Relaxed crystal structures

BaSn2I6 (R-3m), relaxed in r2SCAN+rVV10:
{"group": "R-3m", "cell": {"a": 4.667, "c": 62.936}, "sites": [["Ba", "3a", 0, 0, 0], ["Sn", "6c", 0, 0, 0.4464], ["I", "6c", 0, 0, 0.0852], ["I", "6c", 0, 0, 0.1924], ["I", "6c", 0, 0, 0.3007]]}

Ba2TiSnO6 (Fm-3m), relaxed in r2SCAN+rVV10:
{"group": "Fm-3m", "cell": {"a": 8.099}, "sites": [["Ba", "8c", 0.25, 0.25, 0.25], ["Ti", "4a", 0, 0, 0], ["Sn", "4b", 0.5, 0.5, 0.5], ["O", "24e", 0.2441, 0, 0]]}

Ba2SnTeO6 (Fm-3m), relaxed in r2SCAN+rVV10:
{"group": "Fm-3m", "cell": {"a": 8.423}, "sites": [["Ba", "8c", 0.25, 0.25, 0.25], ["Sn", "4a", 0, 0, 0], ["Te", "4b", 0.5, 0.5, 0.5], ["O", "24e", 0.2457, 0, 0]]}

BaTi2SnO6 (R3m), relaxed in r2SCAN+rVV10:
{"group": "R3m", "cell": {"a": 5.615, "c": 13.944}, "sites": [["Ba", "3a", 0, 0, 0.009], ["Sn", "3a", 0, 0, 0.5366], ["Ti", "3a", 0, 0, 0.2578], ["Ti", "3a", 0, 0, 0.7658], ["O", "9b", 0.5052, 0.4948, -0.0117], ["O", "9b", 0.4982, 0.5018, 0.4974]]}

BaHf2SnO6 (R3m), relaxed in r2SCAN+rVV10:
{"group": "R3m", "cell": {"a": 5.872, "c": 14.493}, "sites": [["Ba", "3a", 0, 0, 0], ["Hf", "3a", 0, 0, 0.242], ["Hf", "3a", 0, 0, 0.7515], ["Sn", "3a", 0, 0, 0.5348], ["O", "9b", 0.1689, 0.8311, 0.8223], ["O", "9b", 0.1783, 0.8217, 0.3128]]}

BaMgSnS4 (I-4), relaxed in vdW-DF-cx:
{"group": "I-4", "cell": {"a": 6.872, "c": 8.036}, "sites": [["Ba", "2a", 0, 0, 0], ["Sn", "2b", 0, 0, 0.5], ["Mg", "2c", 0, 0.5, 0.25], ["S", "8g", 0.1949, 0.2115, 0.3282]]}

BaZnSnS4 (I-4), relaxed in vdW-DF-cx:
{"group": "I-4", "cell": {"a": 6.765, "c": 8.169}, "sites": [["Ba", "2a", 0, 0, 0], ["Sn", "2b", 0, 0, 0.5], ["Zn", "2c", 0, 0.5, 0.25], ["S", "8g", 0.1883, 0.2216, 0.3293]]}

BaCaSnS4 (I-4), relaxed in vdW-DF-cx:
{"group": "I-4", "cell": {"a": 7.061, "c": 7.794}, "sites": [["Ba", "2a", 0, 0, 0], ["Sn", "2b", 0, 0, 0.5], ["Ca", "2c", 0, 0.5, 0.25], ["S", "8g", 0.212, 0.1885, 0.3273]]}

Na2BaSnS4 (I-42m), relaxed in vdW-DF-cx:
{"group": "I-42m", "cell": {"a": 7.276, "c": 7.892}, "sites": [["Ba", "2a", 0, 0, 0], ["Sn", "2b", 0, 0, 0.5], ["Na", "4d", 0, 0.5, 0.25], ["S", "8i", 0.1946, 0.1946, 0.3298]]}

BaMgSnSe4 (I-4), relaxed in r2SCAN+rVV10:
{"group": "I-4", "cell": {"a": 7.182, "c": 8.395}, "sites": [["Ba", "2a", 0, 0, 0], ["Sn", "2b", 0, 0, 0.5], ["Mg", "2c", 0, 0.5, 0.25], ["Se", "8g", 0.1973, 0.2109, 0.3271]]}

BaMgSnS4 (I222), relaxed in r2SCAN+rVV10:
{"group": "I222", "cell": {"a": 6.342, "b": 7.741, "c": 7.781}, "sites": [["Ba", "2a", 0, 0, 0], ["Sn", "2c", 0, 0, 0.5], ["Mg", "2d", 0, 0.5, 0], ["S", "8k", 0.2432, 0.1659, 0.3296]]}

BaHf2SnO6 (Cm), relaxed in r2SCAN+rVV10:
{"group": "Cm", "cell": {"a": 5.907, "b": 5.856, "c": 8.322, "beta": 89.6}, "sites": [["Ba", "2a", 0.01, 0, 0.005], ["Sn", "2a", 0.0956, 0, 0.5164], ["Hf", "2a", 0.5112, 0, 0.2424], ["Hf", "2a", 0.5128, 0, 0.7414], ["O", "2a", 0.5016, 0, -0.0177], ["O", "2a", 0.4586, 0, 0.488], ["O", "4b", 0.2473, 0.2461, 0.2235], ["O", "4b", 0.2262, 0.2298, 0.7268]]}

BaZr2SnO6 (R3m), relaxed in r2SCAN+rVV10:
{"group": "R3m", "cell": {"a": 5.915, "c": 14.604}, "sites": [["Ba", "3a", 0, 0, 0], ["Zr", "3a", 0, 0, 0.2412], ["Zr", "3a", 0, 0, 0.7512], ["Sn", "3a", 0, 0, 0.5352], ["O", "9b", 0.1695, 0.8305, 0.8201], ["O", "9b", 0.179, 0.821, 0.3103]]}
